Relaxed point defects in Ba3CoC3N3 (P63/m)

Each is one defect in a periodic cell, named by the atoms that it adds and removes. Nearby atoms may have rearranged, and its site needn't be the most stable one. Unless it was free, the lattice is the bulk crystal's, which may come from another functional.

Cs in place of one Ba atom (Ba17C18Co6CsN18, charge -1), relaxed in r2SCAN:
60
Lattice="9.0685 0 -5.7746 -4.5343 7.8536 -5.7746 4.5343 7.8536 5.7746" pbc="T T T"
N 7.497 2.229 -7.221
N 3.401 5.391 -7.246
Ba 6.58 5.478 -7.227
Ba 1.388 7.314 -7.199
N 2.976 10.069 -7.21
Ba 5.62 10.815 -7.243
N 7.266 8.15 -7.057
Ba 7.009 2.443 -4.337
N 9.981 2.514 -4.33
C 0.705 3.546 -4.328
C 9.648 3.699 -4.331
Ba 3.46 4.847 -4.337
Co 0.063 5.163 -4.333
Co 9.037 5.33 -4.325
C -1.679 5.359 -4.326
C 7.304 5.515 -4.338
N 6.075 5.675 -4.339
C 1.111 6.566 -4.335
C 10.148 6.672 -4.334
N 1.903 7.519 -4.338
Cs -1.436 8.449 -4.341
Ba 7.658 8.43 -4.278
Ba 2.492 10.233 -4.338
N 5.639 10.31 -4.328
C 5.193 11.465 -4.338
Ba 8 12.729 -4.35
Co 4.528 13.079 -4.338
C 2.79 13.285 -4.335
C 5.593 14.467 -4.332
N 6.36 15.44 -4.331
N 2.751 0.272 -1.623
C 3.499 1.251 -1.578
C 6.282 2.406 -1.464
Co 4.557 2.648 -1.542
C 3.854 4.244 -1.464
Ba 6.552 5.439 -1.456
Ba 1.387 7.317 -1.462
Ba 10.502 7.317 -1.461
N 2.969 10.07 -1.47
C 10.807 10.267 -1.454
C 8.398 12.096 -1.461
N -1.127 13.269 -1.466
Ba 1.093 2.948 -1.434
N 3.374 5.388 -1.428
N 7.231 8.131 -1.445
C 8.009 9.099 -1.442
C 1.742 10.264 -1.437
Co 0.018 10.513 -1.373
Co 9.071 10.483 -1.443
Ba 5.614 10.825 -1.444
C -0.665 12.115 -1.435
Ba 2.041 13.308 -1.429
C -1.043 9.119 -1.332
Ba 3.417 4.871 1.441
N 6.097 5.594 1.439
N 1.909 7.593 1.443
Ba 7.662 8.373 1.382
N 5.663 10.234 1.437
Ba 2.518 10.27 1.432
N 1.622 13.299 1.449

Cs in place of one Ba atom (Ba17C18Co6CsN18, charge +1), loosely relaxed in r2SCAN:
60
Lattice="9.0685 0 -5.7746 -4.5343 7.8536 -5.7746 4.5343 7.8536 5.7746" pbc="T T T"
Ba 1.503 7.39 -7.442
N 7.498 2.306 -7.202
N 3.393 5.382 -7.221
N 2.996 10.035 -7.155
Ba 5.642 10.782 -7.213
Ba 6.561 5.444 -7.106
N 7.39 8.096 -7.063
N 0.7 6.951 -4.94
N -1.996 6.06 -4.678
Co 4.557 13.073 -4.352
C 2.822 13.283 -4.373
C 5.631 14.45 -4.417
Ba 6.983 2.433 -4.327
N 9.863 2.495 -4.277
C 9.592 3.693 -4.281
Ba 3.527 4.69 -4.286
Co -0.194 5.255 -4.307
Co 9.006 5.327 -4.306
C 7.276 5.496 -4.299
N 6.044 5.638 -4.313
C 10.161 6.619 -4.292
Ba 7.646 8.418 -4.255
Cs -1.38 8.806 -4.329
Ba 2.538 10.319 -4.319
N 5.636 10.296 -4.309
C 5.231 11.465 -4.334
Ba 8.073 12.711 -4.333
C 0.6 3.708 -4.21
C 1.448 6.541 -4.082
N 2.721 0.325 -1.667
C 3.517 1.263 -1.62
Co 4.586 2.65 -1.556
Ba 2.019 13.365 -1.552
Ba 6.526 5.458 -1.454
Ba 10.516 7.323 -1.469
N 7.171 8.163 -1.452
N 3.021 10.072 -1.456
Ba 5.648 10.846 -1.473
C 6.307 2.411 -1.429
C 3.83 4.213 -1.426
N 3.289 5.328 -1.372
C 7.983 9.101 -1.446
C 1.795 10.274 -1.395
C 10.801 10.282 -1.444
Co 9.062 10.473 -1.438
C -0.63 12.113 -1.398
C 8.396 12.086 -1.448
N -1.083 13.27 -1.439
Ba 1.099 2.92 -1.321
Ba 1.403 7.317 -1.304
C -0.967 9.102 -1.295
Co 0.069 10.517 -1.31
N 10.949 7.555 1.328
Ba 7.655 8.378 1.345
N 6.125 5.579 1.395
Ba 3.448 4.872 1.474
N 2.003 7.462 1.48
Ba 2.586 10.067 1.478
N 5.7 10.48 1.458
C 2.377 12.817 1.621

Cs in place of one Ba atom (Ba17C18Co6CsN18, atomic moments summing to 0.5 μB), loosely relaxed in r2SCAN:
60
Lattice="9.0685 0 -5.7746 -4.5343 7.8536 -5.7746 4.5343 7.8536 5.7746" pbc="T T T"
Ba 1.412 7.338 -7.452
N 7.498 2.281 -7.203
N 3.407 5.407 -7.224
N 2.986 10.027 -7.179
Ba 5.637 10.792 -7.231
Ba 6.59 5.488 -7.133
N 7.349 8.145 -7.038
N 0.815 6.99 -4.936
N -2.191 6.093 -4.546
C 0.608 3.714 -4.351
Co -0.193 5.251 -4.404
C 5.226 11.434 -4.359
Co 4.569 13.053 -4.375
C 2.831 13.256 -4.362
C 5.639 14.434 -4.439
Ba 6.979 2.433 -4.33
N 9.882 2.506 -4.335
C 9.583 3.697 -4.315
Ba 3.45 4.781 -4.287
Co 8.987 5.329 -4.286
C 7.255 5.507 -4.296
N 6.025 5.662 -4.308
Ba 7.65 8.429 -4.251
Cs -1.354 8.774 -4.325
Ba 2.528 10.247 -4.338
N 5.597 10.255 -4.34
Ba 8.159 12.781 -4.345
C 10.157 6.607 -4.242
C 1.352 6.615 -3.916
N 2.739 0.296 -1.659
C 3.503 1.26 -1.614
Co 4.575 2.647 -1.567
Ba 10.519 7.326 -1.454
N 3.019 9.999 -1.495
Ba 5.628 10.841 -1.48
Ba 2.122 13.311 -1.486
C 6.295 2.39 -1.45
Ba 1.099 2.969 -1.409
C 3.846 4.226 -1.433
N 3.329 5.351 -1.358
Ba 6.533 5.439 -1.447
N 7.216 8.149 -1.436
C 8.005 9.108 -1.431
C 1.803 10.241 -1.416
C 10.805 10.29 -1.449
Co 9.067 10.493 -1.438
C -0.614 12.123 -1.386
C 8.404 12.109 -1.446
N -1.09 13.27 -1.433
C -0.98 9.13 -1.281
Co 0.082 10.525 -1.297
Ba 1.382 7.311 -1.234
N 10.96 7.539 1.317
N 6.135 5.557 1.424
Ba 7.615 8.389 1.364
N 5.719 10.468 1.428
Ba 3.455 4.865 1.489
N 1.998 7.452 1.54
Ba 2.659 10.068 1.46
C 2.408 12.783 1.615

One Co vacancy (Ba18C18Co5N18, net moment 1 μB), relaxed in r2SCAN:
59
Lattice="9.0685 0 -5.7746 -4.5343 7.8536 -5.7746 4.5343 7.8536 5.7746" pbc="T T T"
N 7.511 2.464 -7.216
N 3.433 5.424 -7.224
Ba 6.545 5.484 -7.151
Ba 1.465 7.35 -7.247
N -1.769 8.098 -7.226
N 7.261 8.126 -7.2
N 2.981 10.25 -7.241
N 7.781 13.183 -7.235
Ba 5.643 10.816 -7.098
Ba 6.95 2.582 -4.352
C 0.808 3.748 -4.361
C 8.896 5.972 -4.358
N 10.058 6.552 -4.359
Co 4.595 13.138 -4.375
C 2.857 13.307 -4.367
C 5.608 14.573 -4.403
N 9.769 2.017 -4.345
Ba 3.679 5.009 -4.329
Co 0.049 5.317 -4.301
N 6.34 5.42 -4.331
C -1.693 5.508 -4.314
C 7.685 5.521 -4.308
N -2.916 5.677 -4.331
C 1.14 6.684 -4.284
N 1.901 7.652 -4.293
Ba -1.261 8.372 -4.314
Ba 7.507 8.361 -4.323
Ba 2.518 10.342 -4.315
N 5.632 10.349 -4.316
C 5.234 11.523 -4.32
Ba 8.019 12.807 -4.349
Ba 1.13 2.882 -1.604
Ba 10.483 7.372 -1.611
Ba 6.511 5.475 -1.507
N 7.331 8.092 -1.471
C 8.046 9.101 -1.486
C 10.81 10.361 -1.483
Co 9.075 10.511 -1.514
C -0.728 12.082 -1.462
C 8.403 12.122 -1.478
Ba 1.998 13.338 -1.46
C 3.516 1.224 -1.44
C 6.282 2.477 -1.432
Co 4.547 2.631 -1.406
C 3.813 4.216 -1.414
N 3.298 5.339 -1.445
C -1.048 9.102 -1.422
N 2.966 10.188 -1.426
C 1.738 10.31 -1.424
Co -0.001 10.494 -1.428
Ba 5.651 10.84 -1.446
Ba 1.432 7.343 -1.279
C 1.351 2.999 1.429
Ba 3.457 5.154 1.439
N 6.163 5.547 1.423
N 10.854 7.722 1.374
Ba 7.597 8.382 1.4
Ba 2.635 10.402 1.44
N 5.868 10.486 1.392

B in place of one C atom (BBa18C17Co6N18, charge -1), relaxed in r2SCAN:
60
Lattice="9.0685 0 -5.7746 -4.5343 7.8536 -5.7746 4.5343 7.8536 5.7746" pbc="T T T"
N 3.366 5.367 -7.237
Ba 6.53 5.454 -7.182
Ba 1.411 7.297 -7.218
N 7.237 8.129 -7.234
N 2.954 10.05 -7.21
Ba 5.605 10.832 -7.245
Ba 7.066 2.429 -4.334
N 10.166 2.384 -4.329
C 0.678 3.632 -4.322
C 9.772 3.571 -4.329
Ba 3.522 4.918 -4.336
Co -0.007 5.241 -4.331
Co 9.207 5.207 -4.326
C -1.742 5.461 -4.322
B 7.372 5.451 -4.327
N 6.061 5.683 -4.329
C 1.063 6.623 -4.327
C 10.177 6.641 -4.329
N 1.835 7.592 -4.328
Ba -1.442 8.4 -4.332
Ba 7.648 8.373 -4.33
Ba 2.508 10.271 -4.333
N 5.67 10.333 -4.327
C 5.206 11.482 -4.331
Ba 7.977 12.733 -4.337
Co 4.523 13.091 -4.322
C 2.789 13.325 -4.331
C 5.589 14.476 -4.333
N 6.368 15.438 -4.331
Ba 6.531 5.457 -1.473
Ba 10.481 7.3 -1.473
C -1.057 9.094 -1.454
N 12.021 10.067 -1.453
C 1.741 10.249 -1.45
C 10.797 10.249 -1.451
Co 0.009 10.479 -1.459
Co 9.062 10.471 -1.451
C 8.376 12.076 -1.457
N 2.696 0.246 -1.448
C 3.466 1.218 -1.44
C 6.264 2.385 -1.439
Co 4.529 2.602 -1.434
Ba 1.071 2.982 -1.415
C 3.849 4.212 -1.444
N 3.386 5.36 -1.448
Ba 1.407 7.296 -1.416
N 7.211 8.132 -1.425
C 7.997 9.088 -1.441
N 2.967 10.069 -1.448
Ba 5.622 10.833 -1.438
C -0.666 12.09 -1.443
N -1.118 13.244 -1.436
Ba 2.033 13.281 -1.445
Ba 3.452 4.88 1.448
N 1.845 7.65 1.442
Ba 7.642 8.406 1.446
Ba 2.498 10.279 1.442
N 1.566 13.49 1.442
N 6.103 5.679 1.453
N 5.666 10.333 1.454

B in place of one C atom (BBa18C17Co6N18, charge +1), relaxed in r2SCAN:
60
Lattice="9.0685 0 -5.7746 -4.5343 7.8536 -5.7746 4.5343 7.8536 5.7746" pbc="T T T"
N 7.494 2.262 -7.196
N 3.35 5.339 -7.226
Ba 6.533 5.446 -7.209
Ba 1.412 7.285 -7.206
N -1.817 8.076 -7.227
N 7.242 8.114 -7.234
N 2.958 10.099 -7.193
Ba 5.616 10.827 -7.214
N 7.917 13.213 -7.206
B 7.369 5.439 -4.353
N 6.061 5.618 -4.353
Ba 7.03 2.413 -4.318
N 10.187 2.386 -4.321
C 0.679 3.623 -4.313
C 9.78 3.555 -4.305
Ba 3.505 4.878 -4.332
Co -0.003 5.236 -4.317
Co 9.217 5.202 -4.309
C -1.74 5.447 -4.341
C 1.073 6.618 -4.31
C 10.194 6.642 -4.308
N 1.837 7.588 -4.313
Ba -1.412 8.39 -4.331
Ba 7.653 8.388 -4.341
Ba 2.503 10.263 -4.308
N 5.693 10.332 -4.32
C 5.212 11.47 -4.319
Ba 7.979 12.715 -4.333
Co 4.528 13.08 -4.325
C 2.795 13.312 -4.347
C 5.589 14.47 -4.318
N 6.357 15.437 -4.321
Ba 6.544 5.425 -1.475
C -1.055 9.079 -1.464
C 8.009 9.059 -1.451
Co 9.064 10.452 -1.451
C 8.375 12.059 -1.454
Ba 2.041 13.26 -1.454
C 3.465 1.205 -1.449
C 6.266 2.389 -1.415
Co 4.528 2.594 -1.428
Ba 1.076 2.999 -1.427
C 3.837 4.201 -1.428
N 3.342 5.332 -1.425
Ba 1.406 7.287 -1.424
Ba 10.475 7.274 -1.439
N 7.258 8.079 -1.436
N 2.97 10.078 -1.424
C 1.744 10.241 -1.43
C 10.802 10.25 -1.424
Co 0.01 10.464 -1.449
Ba 5.618 10.82 -1.429
C -0.675 12.072 -1.442
N 6.11 5.652 1.435
Ba 7.645 8.398 1.439
N 1.568 13.449 1.421
Ba 3.487 4.838 1.462
N 1.825 7.662 1.454
Ba 2.489 10.295 1.46
N 5.685 10.336 1.462

B in place of one C atom (BBa18C17Co6N18, atomic moments summing to 0.2 μB), loosely relaxed in r2SCAN:
60
Lattice="9.0685 0 -5.7746 -4.5343 7.8536 -5.7746 4.5343 7.8536 5.7746" pbc="T T T"
N 7.487 2.249 -7.216
N 3.354 5.361 -7.234
Ba 6.509 5.459 -7.203
Ba 1.406 7.311 -7.219
N 7.235 8.122 -7.231
N 2.951 10.09 -7.211
Ba 5.607 10.836 -7.213
N 7.919 13.234 -7.211
Ba 7.033 2.423 -4.326
N 10.15 2.385 -4.326
C 0.668 3.637 -4.322
C 9.764 3.563 -4.323
Ba 3.512 4.9 -4.333
Co -0.014 5.248 -4.319
Co 9.206 5.208 -4.318
C -1.749 5.462 -4.331
B 7.364 5.462 -4.335
N 6.06 5.671 -4.333
C 1.064 6.625 -4.325
C 10.187 6.647 -4.327
N 1.835 7.592 -4.327
Ba -1.417 8.402 -4.34
Ba 7.637 8.399 -4.337
Ba 2.505 10.274 -4.329
N 5.668 10.336 -4.324
C 5.2 11.481 -4.326
Ba 7.965 12.737 -4.336
Co 4.52 13.091 -4.336
C 2.788 13.329 -4.339
C 5.583 14.476 -4.331
N 6.357 15.44 -4.331
N 2.699 0.244 -1.453
Ba 6.518 5.447 -1.462
C -1.062 9.091 -1.456
C 7.999 9.078 -1.451
Co -0.001 10.478 -1.456
Co 9.057 10.467 -1.451
C 8.368 12.072 -1.456
C 3.459 1.222 -1.443
C 6.257 2.398 -1.435
Co 4.522 2.609 -1.435
Ba 1.073 2.989 -1.437
C 3.831 4.213 -1.437
N 3.352 5.355 -1.437
Ba 1.403 7.303 -1.442
Ba 10.472 7.303 -1.441
N 7.232 8.107 -1.438
N 2.958 10.076 -1.439
C 1.732 10.252 -1.443
C 10.793 10.259 -1.444
Ba 5.615 10.825 -1.439
C -0.684 12.085 -1.443
Ba 2.02 13.282 -1.449
N 6.104 5.683 1.444
N 1.83 7.66 1.442
Ba 7.631 8.408 1.446
Ba 2.483 10.299 1.446
N 1.56 13.481 1.432
Ba 3.478 4.857 1.45
N 5.659 10.341 1.454

One interstitial H atom (Ba18C18Co6HN18, charge +1), relaxed in r2SCAN:
61
Lattice="9.0685 0 -5.7746 -4.5343 7.8536 -5.7746 4.5343 7.8536 5.7746" pbc="T T T"
Ba 6.519 5.446 -7.301
N 7.484 2.311 -7.237
N 3.388 5.387 -7.247
Ba 1.416 7.317 -7.248
N 7.267 8.09 -7.234
N 2.945 10.069 -7.246
Ba 5.598 10.824 -7.186
Ba 6.981 2.406 -4.352
C 0.647 3.646 -4.36
Ba 3.402 4.877 -4.361
C -1.755 5.481 -4.363
N 6.1 5.657 -4.406
C 1.044 6.641 -4.365
N 1.818 7.608 -4.362
Ba -1.411 8.406 -4.362
Ba 2.493 10.288 -4.355
Ba 7.958 12.757 -4.359
C 9.716 3.63 -4.325
Co -0.022 5.259 -4.348
C 7.304 5.482 -4.329
C 10.109 6.64 -4.334
Ba 7.619 8.467 -4.349
N 5.652 10.353 -4.342
C 5.185 11.501 -4.337
Co 4.507 13.108 -4.347
C 2.777 13.331 -4.34
C 5.566 14.493 -4.34
Co 9.042 5.251 -4.071
H 9.031 5.262 -2.496
N 2.678 0.292 -1.475
C 3.464 1.249 -1.475
C 6.257 2.411 -1.47
Co 4.523 2.639 -1.468
Ba 1.076 2.976 -1.514
C 3.823 4.238 -1.465
N 3.313 5.369 -1.457
Ba 1.405 7.343 -1.518
N 7.196 8.133 -1.476
C -1.066 9.088 -1.469
C 7.983 9.089 -1.472
N 2.929 10.068 -1.47
C 1.706 10.267 -1.474
C 10.785 10.287 -1.47
Co -0.027 10.49 -1.485
Co 9.049 10.476 -1.467
Ba 5.588 10.831 -1.467
C -0.7 12.103 -1.473
C 8.369 12.085 -1.47
N -1.15 13.257 -1.475
Ba 1.998 13.318 -1.468
Ba 6.522 5.461 -1.42
Ba 10.484 7.336 -1.42
N 1.102 2.501 1.371
Ba 3.471 4.879 1.424
N 6.086 5.659 1.428
N 1.788 7.6 1.361
N 10.872 7.608 1.429
Ba 7.617 8.419 1.416
Ba 2.473 10.324 1.414
N 5.646 10.351 1.42
N 1.552 13.506 1.412

One interstitial H atom (Ba18C18Co6HN18, charge -1), loosely relaxed in r2SCAN:
61
Lattice="9.0685 0 -5.7746 -4.5343 7.8536 -5.7746 4.5343 7.8536 5.7746" pbc="T T T"
N 7.447 2.424 -7.275
N 3.406 5.424 -7.252
N -1.631 8.065 -7.275
N 7.793 13.087 -7.281
Ba 6.573 5.42 -7.19
Ba 1.404 7.311 -7.2
N 7.201 8.094 -7.245
N 3.003 10.042 -7.25
Ba 5.632 10.833 -7.192
Ba 7.19 2.321 -4.378
Ba -1.587 8.328 -4.373
Ba 7.99 12.929 -4.386
C 0.711 3.605 -4.289
C 9.796 3.714 -4.307
Ba 3.471 4.866 -4.337
Co 0.054 5.221 -4.322
Co 9.061 5.293 -4.322
C -1.679 5.368 -4.305
C 7.322 5.491 -4.326
N 6.1 5.687 -4.325
C 1.096 6.627 -4.331
C 10.135 6.67 -4.292
N 1.879 7.585 -4.328
Ba 7.661 8.431 -4.332
Ba 2.484 10.275 -4.334
N 5.643 10.306 -4.321
C 5.19 11.458 -4.325
Co 4.486 13.059 -4.319
C 2.755 13.299 -4.286
C 5.485 14.484 -4.308
C 3.598 1.236 -1.469
C 6.32 2.416 -1.485
Co 4.591 2.664 -1.459
C 3.884 4.264 -1.453
N 3.439 5.418 -1.459
C -1.058 9.034 -1.482
N 2.978 10.008 -1.451
C 1.758 10.213 -1.452
Co 0.018 10.407 -1.458
C 10.746 10.354 -1.471
Co 9.012 10.493 -1.452
C -0.727 11.978 -1.475
C 8.357 12.11 -1.485
Ba 1.068 2.755 -1.396
Ba 6.599 5.444 -1.436
Ba 1.413 7.279 -1.441
Ba 10.699 7.398 -1.399
N 7.182 8.134 -1.45
C 7.97 9.088 -1.448
Ba 5.595 10.851 -1.445
Ba 1.843 13.421 -1.393
Ba 3.441 4.873 1.414
Ba 7.675 8.401 1.42
Ba 2.496 10.292 1.408
N 1.259 2.596 1.498
N 6.07 5.669 1.476
N 1.869 7.615 1.469
N 10.717 7.653 1.5
N 5.671 10.294 1.477
N 1.62 13.302 1.503
H 4.531 7.829 5.691

One interstitial H atom (Ba18C18Co6HN18, atomic moments summing to 0.4 μB), loosely relaxed in r2SCAN:
61
Lattice="9.0685 0 -5.7746 -4.5343 7.8536 -5.7746 4.5343 7.8536 5.7746" pbc="T T T"
N 2.947 10.06 -7.267
N 7.506 2.252 -7.226
N 3.434 5.417 -7.239
Ba 6.573 5.431 -7.22
Ba 1.416 7.248 -7.219
N 7.187 8.115 -7.198
Ba 5.633 10.858 -7.217
N 7.926 13.25 -7.222
H -0.01 10.474 -5.365
Ba 7.04 2.439 -4.378
Ba 3.431 4.922 -4.395
N 10.145 2.428 -4.335
C 9.746 3.602 -4.332
C 0.728 3.682 -4.32
Co 9.074 5.213 -4.323
Co -0.005 5.268 -4.328
C 7.34 5.4 -4.312
C -1.742 5.463 -4.334
N 6.104 5.502 -4.308
C 10.093 6.638 -4.326
C 1.055 6.658 -4.319
N 1.845 7.613 -4.334
Ba -1.447 8.398 -4.273
Ba 7.638 8.37 -4.326
Ba 2.527 10.274 -4.283
N 5.691 10.323 -4.324
C 5.236 11.474 -4.317
Ba 7.986 12.733 -4.328
Co 4.563 13.088 -4.327
C 2.826 13.267 -4.327
C 5.59 14.501 -4.329
N 2.709 0.235 -1.493
N 3.332 5.29 -1.525
N 7.361 8.066 -1.462
C 8.077 9.078 -1.458
C 10.811 10.274 -1.462
Co -0.049 10.473 -1.452
C 8.392 12.105 -1.46
C 3.461 1.194 -1.418
C 6.275 2.371 -1.413
Ba 1.05 2.989 -1.436
C 3.829 4.179 -1.441
Ba 6.503 5.508 -1.427
Ba 10.492 7.331 -1.443
Ba 1.507 7.381 -1.426
C -1.093 9.07 -1.422
N 2.924 10.205 -1.437
C 1.689 10.306 -1.43
Co 9.085 10.503 -1.438
Ba 5.62 10.688 -1.426
C -0.703 12.091 -1.45
Ba 2.028 13.235 -1.433
Co 4.534 2.579 -1.162
Ba 7.561 8.337 1.385
Ba 2.583 10.242 1.436
N 1.565 13.487 1.438
Ba 3.456 4.982 1.465
N 6.13 5.559 1.458
N 1.752 7.639 1.459
N 10.867 7.64 1.458
N 5.785 10.411 1.474
